Relaxed structures: Im-3m Li(110) on Pnma Ir3Si4(100)

10 cells of Li(110) on 4 of Ir3Si4(100), with [001] along [011]; the film is strained by +3.0% and −2.8% in the plane and +0.3% along its normal. The learned potential PET-MAD placed the film on the substrate, for up to three pairs of terminations. DFT then relaxed up to 6 Å on each side of the interface, with the rest of the substrate held and the rest of the film rigid, and the same atoms of each slab alone.

The interface (Ir48Li50Si64), relaxed in r2SCAN+rVV10:
162
Lattice="3.691 5.7901 0 -11.073 5.7901 0 0 0 43.2" pbc="T T F"
Si -10.154 6.241 7.415
Si -6.463 6.241 7.415
Si -2.772 6.241 7.415
Si 0.919 6.241 7.415
Si -4.617 3.456 8.324
Si -0.926 3.456 8.324
Si -8.308 9.246 8.324
Si -4.617 9.246 8.324
Ir -8.309 5.743 8.899
Ir -4.618 5.743 8.899
Ir -0.927 5.743 8.899
Ir 2.764 5.743 8.899
Ir -2.773 2.203 8.975
Ir 0.918 2.203 8.975
Ir -6.464 7.993 8.975
Ir -2.773 7.993 8.975
Si -6.463 4.491 9.91
Si -2.772 4.491 9.91
Si 0.919 4.491 9.91
Si -6.463 10.281 9.91
Si -0.926 1.642 10.693
Si -8.308 7.432 10.693
Si -4.617 7.432 10.693
Si -0.926 7.432 10.693
Ir -8.307 5.169 11.748
Ir -4.616 5.169 11.748
Ir -0.925 5.169 11.748
Ir 2.766 5.169 11.748
Ir -2.773 2.914 11.755
Ir 0.918 2.914 11.755
Ir -6.464 8.704 11.755
Ir -2.773 8.704 11.755
Si -10.152 6.434 12.317
Si -6.461 6.434 12.317
Si -2.77 6.434 12.317
Si 0.921 6.434 12.317
Si -4.614 3.342 13.326
Si -0.923 3.342 13.326
Si -8.305 9.132 13.326
Si -4.614 9.132 13.326
Si -8.305 5.942 14.1
Si -4.614 5.942 14.1
Si -0.923 5.942 14.1
Si 2.768 5.942 14.1
Ir -2.768 1.764 14.445
Ir 0.923 1.764 14.445
Ir -6.459 7.555 14.445
Ir -2.768 7.555 14.445
Ir -4.614 4.026 15.63
Ir -0.923 4.026 15.63
Ir -8.305 9.816 15.63
Ir -4.614 9.816 15.63
Si -10.15 5.638 15.974
Si -6.459 5.638 15.974
Si -2.768 5.638 15.974
Si 0.923 5.638 15.974
Si -2.768 2.448 16.749
Si 0.923 2.448 16.749
Si -6.459 8.238 16.749
Si -2.768 8.238 16.749
Si -8.305 5.144 17.746
Si -4.614 5.144 17.746
Si -0.923 5.144 17.746
Si 2.768 5.144 17.746
Ir -10.15 6.41 18.319
Ir -6.459 6.41 18.319
Ir -2.768 6.41 18.319
Ir 0.923 6.41 18.319
Ir -4.614 2.897 18.359
Ir -0.923 2.897 18.359
Ir -8.305 8.687 18.359
Ir -4.614 8.687 18.359
Si -6.459 4.149 19.375
Si -2.768 4.149 19.375
Si 0.923 4.149 19.375
Si -6.459 9.939 19.375
Si -0.917 1.262 20.145
Si -8.307 7.051 20.146
Si -4.615 7.052 20.148
Si -0.92 7.051 20.145
Ir -10.147 5.801 21.141
Ir -6.461 5.787 21.139
Ir -2.763 5.805 21.14
Ir 0.934 5.79 21.14
Ir -4.605 3.52 21.169
Ir -0.931 3.522 21.174
Ir -8.298 9.309 21.179
Ir -4.629 9.308 21.183
Si -2.766 2.238 21.777
Si 0.921 2.264 21.783
Si -6.465 8.023 21.783
Si -2.769 8.059 21.787
Si -8.316 5.371 22.788
Si -4.596 5.379 22.756
Si -0.922 5.386 22.76
Si 2.787 5.366 22.785
Si -0.96 2.748 23.508
Si -4.574 2.751 23.504
Si -8.274 8.525 23.516
Si -4.661 8.524 23.513
Ir -6.458 6.932 23.885
Ir -10.161 7.032 23.884
Ir -2.752 7.048 23.899
Ir 0.936 6.955 23.889
Ir -8.481 4.584 24.986
Ir -4.504 4.624 24.954
Ir -1.071 4.625 24.953
Ir 2.875 4.59 24.987
Si -6.467 3.393 25.217
Si 0.9 3.365 25.238
Si -2.772 3.082 25.466
Si -6.491 8.816 25.516
Li -0.748 1.431 25.913
Li -8.513 7.171 25.863
Li -4.457 7.267 25.878
Li -1.079 7.284 25.912
Li -6.459 5.822 26.408
Li 0.9 5.783 26.414
Li -2.774 5.534 26.748
Li -10.206 5.388 26.927
Li -4.787 3.7 27.374
Li -0.702 3.653 27.376
Li -8.617 9.202 27.401
Li -4.292 9.414 27.381
Li -2.805 2.428 28.819
Li -6.379 8.471 28.821
Li -7.968 5.906 29.007
Li -4.654 5.928 29.023
Li 0.617 1.957 29.059
Li 2.236 5.53 29.063
Li -1.045 5.748 29.087
Li -2.625 8.251 29.202
Li -1.105 1.219 31.46
Li -5.165 4.114 31.46
Li -2.212 4.114 31.46
Li 0.74 4.114 31.46
Li -9.225 7.009 31.46
Li -6.273 7.009 31.46
Li -3.32 7.009 31.46
Li -0.367 7.009 31.46
Li -7.38 9.904 31.46
Li -4.427 9.904 31.46
Li -3.129 2.669 33.883
Li -0.177 2.669 33.883
Li -10.142 5.564 33.883
Li -7.189 5.564 33.883
Li -4.237 5.564 33.883
Li -1.284 5.564 33.883
Li 1.669 5.564 33.883
Li -8.297 8.459 33.883
Li -5.344 8.459 33.883
Li -2.391 8.459 33.883
Li -1.113 1.233 36.25
Li -5.173 4.128 36.25
Li -2.22 4.128 36.25
Li 0.733 4.128 36.25
Li -9.233 7.023 36.25
Li -6.28 7.023 36.25
Li -3.327 7.023 36.25
Li -0.374 7.023 36.25
Li -7.387 9.918 36.25
Li -4.434 9.918 36.25

The strained slab of Im-3m Li(110) alone (Li50), relaxed in r2SCAN+rVV10:
50
Lattice="3.691 5.7901 0 -11.073 5.7901 0 0 0 23.04" pbc="T T F"
Li -1.204 1.335 6.679
Li -5.268 4.228 6.679
Li -2.318 4.231 6.669
Li 0.633 4.236 6.675
Li -9.324 7.13 6.655
Li -6.365 7.124 6.67
Li -3.412 7.125 6.67
Li -0.463 7.132 6.671
Li -7.484 10.02 6.674
Li -4.529 10.021 6.671
Li -3.178 2.743 9.066
Li -0.224 2.752 9.075
Li -7.225 5.644 9.069
Li -4.271 5.643 9.071
Li -1.315 5.643 9.066
Li 1.638 5.637 9.075
Li -10.175 5.65 9.066
Li -8.351 8.534 9.068
Li -5.401 8.543 9.069
Li -2.448 8.538 9.072
Li -1.17 1.309 11.528
Li -5.23 4.204 11.528
Li -2.277 4.204 11.528
Li 0.676 4.204 11.528
Li -9.29 7.099 11.528
Li -6.337 7.099 11.528
Li -3.385 7.099 11.528
Li -0.432 7.099 11.528
Li -7.445 9.994 11.528
Li -4.492 9.994 11.528
Li -3.194 2.759 13.95
Li -0.241 2.759 13.95
Li -10.207 5.654 13.95
Li -7.254 5.654 13.95
Li -4.301 5.654 13.95
Li -1.349 5.654 13.95
Li 1.604 5.654 13.95
Li -8.362 8.549 13.95
Li -5.409 8.549 13.95
Li -2.456 8.549 13.95
Li -1.177 1.323 16.318
Li -5.237 4.218 16.318
Li -2.285 4.218 16.318
Li 0.668 4.218 16.318
Li -9.297 7.113 16.318
Li -6.345 7.113 16.318
Li -3.392 7.113 16.318
Li -0.439 7.113 16.318
Li -7.452 10.008 16.318
Li -4.499 10.008 16.318

The interface (Ir48Li50Si64), relaxed in r2SCAN+rVV10:
162
Lattice="3.691 5.7901 0 -11.073 5.7901 0 0 0 43.2" pbc="T T F"
Si -4.613 2.576 7.502
Si -0.922 2.576 7.502
Si -8.304 8.366 7.502
Si -4.613 8.366 7.502
Ir -10.151 6.978 7.841
Ir -6.46 6.978 7.841
Ir -2.769 6.978 7.841
Ir 0.922 6.978 7.841
Ir -8.306 4.546 8.897
Ir -4.615 4.546 8.897
Ir -0.924 4.546 8.897
Ir 2.767 4.546 8.897
Si -2.769 3.057 9.236
Si 0.922 3.057 9.236
Si -6.46 8.847 9.236
Si -2.769 8.847 9.236
Si -10.149 6.178 10.005
Si -6.458 6.178 10.005
Si -2.767 6.178 10.005
Si 0.924 6.178 10.005
Si -4.612 3.535 11.004
Si -0.921 3.535 11.004
Si -8.303 9.325 11.004
Si -4.612 9.325 11.004
Ir -2.769 2.257 11.589
Ir 0.922 2.257 11.589
Ir -8.307 5.8 11.627
Ir -4.616 5.8 11.627
Ir -0.925 5.8 11.627
Ir 2.766 5.8 11.627
Ir -6.46 8.047 11.589
Ir -2.769 8.047 11.589
Si -6.459 4.536 12.633
Si -2.768 4.536 12.633
Si 0.923 4.536 12.633
Si -6.459 10.326 12.633
Si -0.923 1.641 13.386
Si -8.305 7.431 13.386
Si -4.614 7.431 13.386
Si -0.923 7.431 13.386
Ir -2.768 2.893 14.402
Ir 0.923 2.893 14.402
Ir -8.305 5.17 14.443
Ir -4.614 5.17 14.443
Ir -0.923 5.17 14.443
Ir 2.768 5.17 14.443
Ir -6.459 8.683 14.402
Ir -2.768 8.683 14.402
Si -10.15 6.436 15.015
Si -6.459 6.436 15.015
Si -2.768 6.436 15.015
Si 0.923 6.436 15.015
Si -4.614 3.342 16.013
Si -0.923 3.342 16.013
Si -8.305 9.132 16.013
Si -4.614 9.132 16.013
Si -8.305 5.942 16.787
Si -4.614 5.942 16.787
Si -0.923 5.942 16.787
Si 2.768 5.942 16.787
Ir -2.768 1.764 17.132
Ir 0.923 1.764 17.132
Ir -6.459 7.555 17.132
Ir -2.768 7.555 17.132
Ir -4.614 4.026 18.316
Ir -0.923 4.026 18.316
Ir -8.305 9.816 18.316
Ir -4.614 9.816 18.316
Si -10.15 5.638 18.661
Si -6.459 5.638 18.661
Si -2.768 5.638 18.661
Si 0.923 5.638 18.661
Si -2.768 2.448 19.435
Si 0.923 2.448 19.435
Si -6.459 8.238 19.435
Si -2.768 8.238 19.435
Si -8.304 5.149 20.446
Si -0.918 5.146 20.447
Si 2.77 5.145 20.446
Si -4.612 5.153 20.441
Ir -4.609 2.899 21.019
Ir -0.913 2.886 21.021
Ir -10.151 6.402 21.005
Ir -6.458 6.406 21.003
Ir -2.767 6.407 20.998
Ir 0.928 6.404 21.008
Ir -8.302 8.683 21.031
Ir -4.614 8.682 21.019
Si -6.463 4.143 22.073
Si -2.763 4.136 22.064
Si 0.918 4.133 22.089
Si -6.458 9.929 22.09
Si -4.604 7.083 22.845
Si -0.92 7.135 22.836
Si -0.937 1.265 22.855
Si -8.306 7.112 22.853
Ir -0.951 3.525 23.794
Ir -4.616 3.592 23.809
Ir -6.49 5.82 23.832
Ir -2.703 5.821 23.818
Ir -4.611 9.348 23.794
Ir -8.321 9.367 23.826
Ir -10.108 5.812 23.851
Ir 0.841 5.805 23.853
Si -2.817 2.272 24.525
Si 0.91 2.274 24.518
Si -6.455 8.069 24.519
Si -2.745 8.074 24.522
Si -4.579 5.547 25.23
Si 2.737 5.537 25.259
Si -8.248 5.328 25.442
Si -0.985 5.283 25.425
Li -6.586 9.877 26.044
Li 1.028 4.074 26.081
Li -6.095 3.928 26.229
Li -8.306 8.122 26.238
Li -0.933 2.596 26.282
Li -3.125 3.91 26.265
Li -4.622 8.461 26.286
Li -10.195 6.522 26.613
Li -6.366 6.52 26.634
Li -2.703 6.621 26.624
Li 0.785 6.62 26.607
Li -0.911 5.21 28.278
Li -8.329 5.366 28.297
Li 2.725 5.417 28.337
Li -4.569 5.467 28.426
Li -4.651 2.459 28.484
Li 1.134 2.671 28.71
Li -6.754 8.475 28.697
Li -1.893 2.552 28.826
Li -3.73 8.389 28.818
Li 0.362 1.119 31.018
Li -6.651 4.014 31.018
Li -3.698 4.014 31.018
Li -0.746 4.014 31.018
Li 2.207 4.014 31.018
Li -7.758 6.909 31.018
Li -4.806 6.909 31.018
Li -1.853 6.909 31.018
Li 1.1 6.909 31.018
Li -5.913 9.804 31.018
Li -4.615 2.569 33.441
Li -1.663 2.569 33.441
Li 1.29 2.569 33.441
Li -8.675 5.464 33.441
Li -5.723 5.464 33.441
Li -2.77 5.464 33.441
Li 0.183 5.464 33.441
Li 3.136 5.464 33.441
Li -6.83 8.36 33.441
Li -3.877 8.36 33.441
Li 0.354 1.134 35.808
Li -6.659 4.029 35.808
Li -3.706 4.029 35.808
Li -0.753 4.029 35.808
Li 2.2 4.029 35.808
Li -7.766 6.924 35.808
Li -4.813 6.924 35.808
Li -1.86 6.924 35.808
Li 1.093 6.924 35.808
Li -5.92 9.819 35.808

The interface (Ir48Li50Si64), relaxed in r2SCAN+rVV10:
162
Lattice="3.691 5.7901 0 -11.073 5.7901 0 0 0 43.2" pbc="T T F"
Si -0.928 1.752 7.269
Si -8.31 7.542 7.269
Si -4.619 7.542 7.269
Si -0.928 7.542 7.269
Ir -2.774 2.943 8.201
Ir 0.917 2.943 8.201
Ir -8.313 5.164 8.153
Ir -4.622 5.164 8.153
Ir -0.931 5.164 8.153
Ir 2.76 5.164 8.153
Ir -6.465 8.733 8.201
Ir -2.774 8.733 8.201
Si -10.158 6.415 8.594
Si -6.467 6.415 8.594
Si -2.776 6.415 8.594
Si 0.915 6.415 8.594
Si -4.617 3.32 9.726
Si -0.926 3.32 9.726
Si -8.308 9.11 9.726
Si -4.617 9.11 9.726
Si -8.307 5.943 10.439
Si -4.616 5.943 10.439
Si -0.925 5.943 10.439
Si 2.766 5.943 10.439
Ir -2.77 1.72 10.829
Ir 0.921 1.719 10.829
Ir -6.461 7.51 10.829
Ir -2.77 7.51 10.829
Ir -4.615 4.027 12.004
Ir -0.924 4.027 12.004
Ir -8.306 9.817 12.004
Ir -4.615 9.817 12.004
Si -10.15 5.638 12.349
Si -6.459 5.638 12.349
Si -2.768 5.638 12.349
Si 0.923 5.638 12.349
Si -2.768 2.448 13.123
Si 0.923 2.448 13.123
Si -6.459 8.238 13.123
Si -2.768 8.238 13.123
Si -8.305 5.144 14.121
Si -4.614 5.144 14.121
Si -0.923 5.144 14.121
Si 2.768 5.144 14.121
Ir -4.614 2.897 14.734
Ir -0.923 2.897 14.734
Ir -10.15 6.41 14.694
Ir -6.459 6.41 14.694
Ir -2.768 6.41 14.694
Ir 0.923 6.41 14.694
Ir -8.305 8.687 14.734
Ir -4.614 8.687 14.734
Si -6.459 4.149 15.75
Si -2.768 4.149 15.75
Si 0.923 4.149 15.75
Si -6.459 9.939 15.75
Si -0.923 1.254 16.503
Si -8.305 7.044 16.503
Si -4.614 7.044 16.503
Si -0.923 7.044 16.503
Ir -10.15 5.792 17.519
Ir -6.459 5.792 17.519
Ir -2.768 5.792 17.519
Ir 0.923 5.792 17.519
Ir -4.614 3.515 17.56
Ir -0.923 3.515 17.56
Ir -8.305 9.305 17.56
Ir -4.614 9.306 17.56
Si -2.768 2.249 18.132
Si 0.923 2.249 18.132
Si -6.459 8.039 18.132
Si -2.768 8.039 18.132
Si -8.305 5.343 19.13
Si -4.614 5.343 19.13
Si -0.923 5.343 19.13
Si 2.768 5.343 19.13
Si -0.932 2.743 19.913
Si -4.619 2.761 19.906
Si -8.307 8.53 19.911
Si -4.624 8.537 19.907
Ir -10.163 6.937 20.246
Ir -6.459 6.946 20.272
Ir 0.909 6.94 20.253
Ir -2.756 6.951 20.252
Ir -8.351 4.635 21.415
Ir 2.758 4.62 21.442
Ir -4.624 4.688 21.41
Ir -0.939 4.667 21.441
Si -2.788 3.08 21.774
Si 0.919 3.076 21.78
Si -6.472 8.855 21.821
Si -2.774 8.907 21.759
Si -10.209 6.189 22.546
Si 0.853 6.211 22.568
Si -6.401 6.307 22.612
Si -2.739 6.255 22.555
Si -0.952 3.546 23.602
Si -4.612 3.618 23.572
Si -4.63 9.387 23.604
Si -8.296 9.343 23.676
Ir -2.825 2.301 24.091
Ir 0.9 2.257 24.051
Ir -8.303 5.914 24.052
Ir 2.686 5.856 24.129
Ir -2.746 8.145 24.075
Ir -0.965 5.788 24.249
Ir -4.545 5.872 24.162
Ir -6.43 8.133 24.268
Si -6.468 4.641 24.998
Si -2.778 4.469 25.134
Si 0.914 4.482 25.144
Si -6.452 10.455 25.095
Li -0.884 2.365 25.944
Li -8.669 8.074 26.057
Li -4.35 8.667 26.115
Li -4.72 3.031 26.232
Li -2.754 6.608 26.296
Li 0.631 6.674 26.263
Li -5.727 6.412 26.517
Li -8.431 5.638 26.723
Li 3.174 5.732 26.778
Li -0.86 4.76 27.225
Li -6.621 8.996 27.157
Li -6.562 4.277 28.67
Li -3.472 4.605 28.67
Li 0.597 1.834 28.827
Li 1.733 4.561 28.831
Li -2.278 1.855 28.943
Li -1.473 7.233 29.026
Li -4.537 7.485 29.046
Li -7.514 7.279 29.128
Li -5.998 10.548 29.175
Li -0.311 0.175 31.435
Li -4.371 3.07 31.435
Li -1.418 3.07 31.435
Li 1.535 3.07 31.435
Li -8.431 5.965 31.435
Li -5.478 5.965 31.435
Li -2.526 5.965 31.435
Li 0.427 5.965 31.435
Li -6.586 8.86 31.435
Li -3.633 8.86 31.435
Li -2.335 1.625 33.857
Li 0.618 1.625 33.857
Li -6.395 4.52 33.857
Li -3.442 4.52 33.857
Li -0.49 4.52 33.857
Li 2.463 4.52 33.857
Li -7.503 7.415 33.857
Li -4.55 7.415 33.857
Li -1.597 7.415 33.857
Li -5.657 10.31 33.857
Li -0.318 0.189 36.225
Li -4.378 3.084 36.225
Li -1.426 3.084 36.225
Li 1.527 3.084 36.225
Li -8.438 5.979 36.225
Li -5.486 5.979 36.225
Li -2.533 5.979 36.225
Li 0.42 5.979 36.225
Li -6.593 8.874 36.225
Li -3.64 8.874 36.225
